Relaxed surfaces of MgRuRhIrGeSi (Pnma)

Miller indices refer to the conventional cell with roughly a = 6.0 Å, b = 4.2 Å, c = 13.0 Å. A slab's termination, or an adsorbate's site, needn't be the most stable one. Unless it was free, the lattice is the bulk crystal's, which may come from another functional.

A (001) slab with H added as an adsorbate (8 Ge, 1 H, 8 Ir, 8 Mg, 8 Rh, 8 Ru and 8 Si atoms), relaxed in r2SCAN with the first 32 atoms held:
49
Lattice="4.2165 5.9798 0 -4.2165 5.9798 0 0 0 25.3909" pbc="T T F"
Mg -3.162 4.504 5.839
Mg 1.054 4.504 5.839
Ge -3.162 7.452 5.955
Ge 1.054 7.452 5.955
Rh -1.054 2.873 6.34
Rh -1.054 8.853 6.34
Ir -1.054 6.147 6.385
Ir 3.162 6.147 6.385
Si -1.054 4.464 8.077
Si -1.054 10.444 8.077
Ru 1.054 2.938 8.263
Ru -3.162 5.846 8.331
Ru 1.054 5.846 8.331
Ru 1.054 8.918 8.263
Si -1.054 7.471 8.379
Si 3.162 7.471 8.379
Ir -1.054 3.052 10.298
Rh -1.054 5.958 10.342
Rh 3.162 5.958 10.342
Ir -1.054 9.032 10.298
Ge 1.054 4.477 10.395
Mg -3.162 7.446 10.356
Mg 1.054 7.446 10.356
Ge 1.054 10.457 10.395
Ge -1.054 1.503 12.496
Mg -1.054 4.514 12.535
Mg 3.162 4.514 12.535
Rh -3.162 6.001 12.549
Rh 1.054 6.001 12.549
Ge -1.054 7.482 12.496
Ir 1.054 2.928 12.593
Ir 1.054 8.908 12.593
Si -3.161 4.524 14.509
Si 1.053 4.503 14.498
Ru -1.047 3.003 14.615
Ru -1.129 6.069 14.586
Ru 3.229 6.068 14.587
Ru -1.058 8.984 14.617
Si 1.053 1.559 14.816
Si 1.056 7.544 14.788
Rh 1.052 3.164 16.545
Ir 1.051 5.883 16.468
Rh 1.055 9.179 16.523
Ir -3.162 5.987 16.657
Ge -1.052 4.587 16.872
Ge 3.158 4.587 16.861
Mg -1.087 1.545 17.061
Mg -1.023 7.528 17.06
H -3.174 6.327 18.237

A (001) slab (8 Ge, 8 Ir, 8 Mg, 8 Rh, 8 Ru and 8 Si atoms), relaxed in r2SCAN with the first 32 atoms held:
48
Lattice="4.2165 5.9798 0 -4.2165 5.9798 0 0 0 25.3909" pbc="T T F"
Mg -3.162 4.504 5.839
Mg 1.054 4.504 5.839
Ge -3.162 7.452 5.955
Ge 1.054 7.452 5.955
Rh -1.054 2.873 6.34
Rh -1.054 8.853 6.34
Ir -1.054 6.147 6.385
Ir 3.162 6.147 6.385
Si -1.054 4.464 8.077
Si -1.054 10.444 8.077
Ru 1.054 2.938 8.263
Ru -3.162 5.846 8.331
Ru 1.054 5.846 8.331
Ru 1.054 8.918 8.263
Si -1.054 7.471 8.379
Si 3.162 7.471 8.379
Ir -1.054 3.052 10.298
Rh -1.054 5.958 10.342
Rh 3.162 5.958 10.342
Ir -1.054 9.032 10.298
Ge 1.054 4.477 10.395
Mg -3.162 7.446 10.356
Mg 1.054 7.446 10.356
Ge 1.054 10.457 10.395
Ge -1.054 1.503 12.496
Mg -1.054 4.514 12.535
Mg 3.162 4.514 12.535
Rh -3.162 6.001 12.549
Rh 1.054 6.001 12.549
Ge -1.054 7.482 12.496
Ir 1.054 2.928 12.593
Ir 1.054 8.908 12.593
Si -3.162 4.499 14.513
Si 1.055 4.496 14.512
Ru -1.054 3.05 14.626
Ru -1.054 6.12 14.56
Ru 3.162 6.121 14.56
Ru -1.054 9.03 14.627
Si 1.054 1.525 14.817
Si 1.054 7.506 14.816
Ir -3.162 5.824 16.51
Ir 1.054 5.824 16.508
Rh 1.054 3.116 16.552
Rh 1.054 9.096 16.552
Ge -1.054 4.512 16.93
Ge 3.162 4.513 16.929
Mg -1.056 7.466 17.049
Mg 3.164 7.466 17.049

A (001) slab with OH added as an adsorbate (8 Ge, 1 H, 8 Ir, 8 Mg, 1 O, 8 Rh, 8 Ru and 8 Si atoms), relaxed in r2SCAN with the first 32 atoms held:
50
Lattice="4.2165 5.9798 0 -4.2165 5.9798 0 0 0 25.3909" pbc="T T F"
Mg -3.162 4.504 5.839
Mg 1.054 4.504 5.839
Ge -3.162 7.452 5.955
Ge 1.054 7.452 5.955
Rh -1.054 2.873 6.34
Rh -1.054 8.853 6.34
Ir -1.054 6.147 6.385
Ir 3.162 6.147 6.385
Si -1.054 4.464 8.077
Si -1.054 10.444 8.077
Ru 1.054 2.938 8.263
Ru -3.162 5.846 8.331
Ru 1.054 5.846 8.331
Ru 1.054 8.918 8.263
Si -1.054 7.471 8.379
Si 3.162 7.471 8.379
Ir -1.054 3.052 10.298
Rh -1.054 5.958 10.342
Rh 3.162 5.958 10.342
Ir -1.054 9.032 10.298
Ge 1.054 4.477 10.395
Mg -3.162 7.446 10.356
Mg 1.054 7.446 10.356
Ge 1.054 10.457 10.395
Ge -1.054 1.503 12.496
Mg -1.054 4.514 12.535
Mg 3.162 4.514 12.535
Rh -3.162 6.001 12.549
Rh 1.054 6.001 12.549
Ge -1.054 7.482 12.496
Ir 1.054 2.928 12.593
Ir 1.054 8.908 12.593
Si 1.043 4.454 14.532
Si 1.053 10.454 14.491
Ru -1.001 3.069 14.646
Ru -1.049 6.143 14.571
Ru 3.14 6.128 14.564
Ru -1.078 9.035 14.648
Si 1.046 1.534 14.762
Si 1.04 7.468 14.811
Ir -3.144 5.837 16.444
Ir 1.04 5.765 16.516
Rh 1.053 9.088 16.524
Rh 1.02 2.951 16.644
Ge 3.181 4.523 16.767
Ge -1.064 4.456 16.93
Mg 3.097 7.43 17.045
Mg -0.981 7.406 17.324
O -2.226 8.284 18.513
H 2.129 3.053 19.097

A (001) slab with OH added as an adsorbate (8 Ge, 1 H, 8 Ir, 8 Mg, 1 O, 8 Rh, 8 Ru and 8 Si atoms), relaxed in r2SCAN with the first 32 atoms held:
50
Lattice="4.2165 5.9798 0 -4.2165 5.9798 0 0 0 25.3909" pbc="T T F"
Mg -3.162 4.504 5.839
Mg 1.054 4.504 5.839
Ge -3.162 7.452 5.955
Ge 1.054 7.452 5.955
Rh -1.054 2.873 6.34
Rh -1.054 8.853 6.34
Ir -1.054 6.147 6.385
Ir 3.162 6.147 6.385
Si -1.054 4.464 8.077
Si -1.054 10.444 8.077
Ru 1.054 2.938 8.263
Ru -3.162 5.846 8.331
Ru 1.054 5.846 8.331
Ru 1.054 8.918 8.263
Si -1.054 7.471 8.379
Si 3.162 7.471 8.379
Ir -1.054 3.052 10.298
Rh -1.054 5.958 10.342
Rh 3.162 5.958 10.342
Ir -1.054 9.032 10.298
Ge 1.054 4.477 10.395
Mg -3.162 7.446 10.356
Mg 1.054 7.446 10.356
Ge 1.054 10.457 10.395
Ge -1.054 1.503 12.496
Mg -1.054 4.514 12.535
Mg 3.162 4.514 12.535
Rh -3.162 6.001 12.549
Rh 1.054 6.001 12.549
Ge -1.054 7.482 12.496
Ir 1.054 2.928 12.593
Ir 1.054 8.908 12.593
Si -3.141 4.542 14.549
Si 1.041 4.491 14.49
Ru -1.062 3.001 14.619
Ru -1.102 6.065 14.58
Ru 3.168 6.09 14.589
Ru -1.023 8.979 14.604
Si 1.053 1.511 14.728
Si 1.063 7.52 14.817
Rh 1.055 3.073 16.476
Ir 1.054 5.816 16.49
Ir -3.116 6.005 16.575
Rh 1.068 9.164 16.551
Ge 3.152 4.486 16.732
Ge -1.049 4.549 16.911
Mg -0.959 7.502 17.032
Mg 3.061 7.493 17.265
O 0.191 0.716 18.439
H -4.133 5.962 19.049

A (001) slab with OH added as an adsorbate (8 Ge, 1 H, 8 Ir, 8 Mg, 1 O, 8 Rh, 8 Ru and 8 Si atoms), relaxed in r2SCAN with the first 32 atoms held:
50
Lattice="4.2165 5.9798 0 -4.2165 5.9798 0 0 0 25.3909" pbc="T T F"
Mg -3.162 4.504 5.839
Mg 1.054 4.504 5.839
Ge -3.162 7.452 5.955
Ge 1.054 7.452 5.955
Rh -1.054 2.873 6.34
Rh -1.054 8.853 6.34
Ir -1.054 6.147 6.385
Ir 3.162 6.147 6.385
Si -1.054 4.464 8.077
Si -1.054 10.444 8.077
Ru 1.054 2.938 8.263
Ru -3.162 5.846 8.331
Ru 1.054 5.846 8.331
Ru 1.054 8.918 8.263
Si -1.054 7.471 8.379
Si 3.162 7.471 8.379
Ir -1.054 3.052 10.298
Rh -1.054 5.958 10.342
Rh 3.162 5.958 10.342
Ir -1.054 9.032 10.298
Ge 1.054 4.477 10.395
Mg -3.162 7.446 10.356
Mg 1.054 7.446 10.356
Ge 1.054 10.457 10.395
Ge -1.054 1.503 12.496
Mg -1.054 4.514 12.535
Mg 3.162 4.514 12.535
Rh -3.162 6.001 12.549
Rh 1.054 6.001 12.549
Ge -1.054 7.482 12.496
Ir 1.054 2.928 12.593
Ir 1.054 8.908 12.593
Si 1.058 4.573 14.519
Si 1.058 10.389 14.467
Ru -1.076 3.034 14.644
Ru -1.042 6.133 14.579
Ru 3.15 6.133 14.579
Ru -1.03 9.014 14.644
Si 1.053 7.515 14.742
Si 1.053 1.535 14.815
Ir -3.163 5.637 16.371
Rh 1.054 3.299 16.456
Ir 1.054 6.034 16.567
Rh 1.055 8.888 16.626
Ge -1.037 4.526 16.851
Ge 3.145 4.526 16.852
Mg -0.809 1.482 17.231
Mg -1.299 7.462 17.23
O 1.055 1.696 18.253
H 1.056 2.074 19.141

A (001) slab with OH added as an adsorbate (8 Ge, 1 H, 8 Ir, 8 Mg, 1 O, 8 Rh, 8 Ru and 8 Si atoms), relaxed in r2SCAN with the first 32 atoms held:
50
Lattice="4.2165 5.9798 0 -4.2165 5.9798 0 0 0 25.3909" pbc="T T F"
Mg -3.162 4.504 5.839
Mg 1.054 4.504 5.839
Ge -3.162 7.452 5.955
Ge 1.054 7.452 5.955
Rh -1.054 2.873 6.34
Rh -1.054 8.853 6.34
Ir -1.054 6.147 6.385
Ir 3.162 6.147 6.385
Si -1.054 4.464 8.077
Si -1.054 10.444 8.077
Ru 1.054 2.938 8.263
Ru -3.162 5.846 8.331
Ru 1.054 5.846 8.331
Ru 1.054 8.918 8.263
Si -1.054 7.471 8.379
Si 3.162 7.471 8.379
Ir -1.054 3.052 10.298
Rh -1.054 5.958 10.342
Rh 3.162 5.958 10.342
Ir -1.054 9.032 10.298
Ge 1.054 4.477 10.395
Mg -3.162 7.446 10.356
Mg 1.054 7.446 10.356
Ge 1.054 10.457 10.395
Ge -1.054 1.503 12.496
Mg -1.054 4.514 12.535
Mg 3.162 4.514 12.535
Rh -3.162 6.001 12.549
Rh 1.054 6.001 12.549
Ge -1.054 7.482 12.496
Ir 1.054 2.928 12.593
Ir 1.054 8.908 12.593
Si 1.049 4.484 14.492
Si 1.045 10.435 14.52
Ru -1.067 6.131 14.559
Ru 3.159 6.144 14.571
Ru -1.086 3.06 14.655
Ru -0.995 9.054 14.652
Si 1.037 1.487 14.803
Si 1.048 7.524 14.783
Rh 1.053 3.113 16.512
Ir -3.17 5.751 16.5
Ir 1.069 5.837 16.461
Rh 1.018 8.923 16.675
Ge -1.036 4.523 16.791
Ge -1.06 10.428 16.939
Mg -1.128 7.427 17.017
Mg -0.964 1.413 17.274
O 2.153 8.4 18.499
H 1.558 8.039 19.158
